Relaxed surfaces of ZrRu (Pm-3m)

Miller indices refer to the conventional cell with roughly a = 3.3 Å. A slab's termination, or an adsorbate's site, needn't be the most stable one. Unless it was free, the lattice is the bulk crystal's, which may come from another functional.

A (110) slab (4 Ru and 4 Zr atoms), relaxed in RPBE:
8
Lattice="3.2894 0 0 0 4.6518 0 0 0 21.9778" pbc="T T F"
Zr 0 0 7.49
Ru 1.645 2.326 7.677
Ru 1.645 0 9.803
Zr 0 2.326 9.806
Zr 0 0 12.172
Ru 1.645 2.326 12.175
Ru 1.645 0 14.3
Zr 0 2.326 14.488

A (110) slab with N added as an adsorbate (1 N, 8 Ru and 8 Zr atoms), relaxed in RPBE with the first 8 atoms held:
17
Lattice="3.2894 4.6518 0 -3.2894 4.6518 0 0 0 21.9778" pbc="T T F"
Zr 0 0 6.24
Zr 0 4.652 6.24
Ru -1.645 2.326 6.427
Ru 1.645 2.326 6.427
Zr 0 2.326 8.556
Ru -1.645 4.652 8.553
Ru 1.645 4.652 8.553
Zr 0 6.978 8.556
Zr -0.001 0.01 10.936
Ru 1.645 2.335 10.891
Ru -1.645 2.361 10.865
Zr 0.001 4.662 10.936
Ru 1.645 4.77 12.999
Ru -1.645 4.629 13.096
Zr 0.003 2.356 13.321
Zr -0.003 7.008 13.321
N -1.645 6.272 14.292

A (110) slab with N added as an adsorbate (1 N, 8 Ru and 8 Zr atoms), relaxed in RPBE with the first 8 atoms held:
17
Lattice="3.2894 4.6518 0 -3.2894 4.6518 0 0 0 21.9778" pbc="T T F"
Zr 0 0 6.24
Zr 0 4.652 6.24
Ru -1.645 2.326 6.427
Ru 1.645 2.326 6.427
Zr 0 2.326 8.556
Ru -1.645 4.652 8.553
Ru 1.645 4.652 8.553
Zr 0 6.978 8.556
Zr 0 0 10.947
Zr 0 4.652 10.851
Ru -1.645 2.326 10.964
Ru 1.645 2.326 10.964
Ru -1.426 4.652 13.102
Ru 1.426 4.652 13.102
Zr 0 2.288 13.303
Zr 0 7.016 13.303
N 0 0 13.546
